Relaxed crystal structures

CuZr2N3 (P63/mcm), relaxed in r2SCAN:
{"group": "P6_3/mcm", "cell": {"a": 5.458, "c": 5.833}, "sites": [["Cu", "2a", 0, 0, 0.25], ["Zr", "4d", "1/3", "2/3", 0], ["N", "6g", 0.3914, 0, 0.25]]}

CuZr2N3 (Pnma), relaxed in r2SCAN:
{"group": "Pnma", "cell": {"a": 9.937, "b": 3.064, "c": 10.436}, "sites": [["Zr", "4c", 0.7874, 0.25, -0.052], ["Zr", "4c", 0.0592, 0.25, 0.7679], ["Cu", "4c", 0.1972, 0.25, 0.2947], ["N", "4c", 0.0692, 0.25, 0.1447], ["N", "4c", 0.35, 0.25, 0.1482], ["N", "4c", 0.2184, 0.25, 0.9031]]}

CuThZrN3 (Pnma), no spin, relaxed in r2SCAN:
{"group": "Pnma", "cell": {"a": 8.441, "b": 3.379, "c": 10.959}, "sites": [["Th", "4c", 0.7858, 0.25, 0.0119], ["Zr", "4c", 0.018, 0.25, 0.731], ["Cu", "4c", 0.227, 0.25, 0.2243], ["N", "4c", 0.0446, 0.25, 0.1141], ["N", "4c", 0.4133, 0.25, 0.1153], ["N", "4c", 0.2584, 0.25, 0.8325]]}

CuZr2N3 (R3m), relaxed in r2SCAN:
{"group": "R3m", "cell": {"a": 3.443, "c": 25.202}, "sites": [["Cu", "3a", 0, 0, 0], ["N", "3a", 0, 0, 0.0719], ["Zr", "3a", 0, 0, 0.7736], ["N", "3a", 0, 0, 0.4887], ["Zr", "3a", 0, 0, 0.5665], ["N", "3a", 0, 0, 0.926]]}

CuZr2N3 (P21/m), relaxed in r2SCAN:
{"group": "P2_1/m", "cell": {"a": 8.348, "b": 3.327, "c": 5.5, "beta": 103.11}, "sites": [["Zr", "2e", -0.0383, 0.25, 0.729], ["Zr", "2e", 0.6691, 0.25, 0.0704], ["Cu", "2e", 0.3499, 0.25, 0.4299], ["N", "2e", 0.5582, 0.75, 0.2187], ["N", "2e", 0.8165, 0.75, 0.8876], ["N", "2e", 0.1042, 0.75, 0.6555]]}

CuZr2N3 (Pnma), no spin, relaxed in r2SCAN:
{"group": "Pnma", "cell": {"a": 8.444, "b": 3.294, "c": 10.355}, "sites": [["Cu", "4c", 0.121, 0.25, 0.2993], ["N", "4c", 0.3712, 0.25, 0.2411], ["Zr", "4c", 0.135, 0.25, 0.5865], ["Zr", "4c", 0.1151, 0.25, 0.9016], ["N", "4c", 0.8746, 0.25, 0.5598], ["N", "4c", 0.8758, 0.25, 0.965]]}

CuZr2N3 (P-6m2), relaxed in r2SCAN:
{"group": "P-6m2", "cell": {"a": 3.313, "c": 8.437}, "sites": [["Cu", "1a", 0, 0, 0], ["N", "2g", 0, 0, 0.2179], ["Zr", "2h", "1/3", "2/3", 0.3207], ["N", "1f", "2/3", "1/3", 0.5]]}

CuZr2N3 (P2/c), relaxed in r2SCAN:
{"group": "P2/c", "cell": {"a": 3.357, "b": 10.696, "c": 5.437, "beta": 127.19}, "sites": [["Cu", "2a", 0, 0, 0], ["Zr", "2f", 0.5, 0.239, 0.25], ["Zr", "2f", 0.5, 0.5857, 0.25], ["N", "2e", 0, 0.1241, 0.25], ["N", "2e", 0, 0.4239, 0.25], ["N", "2e", 0, 0.7056, 0.25]]}
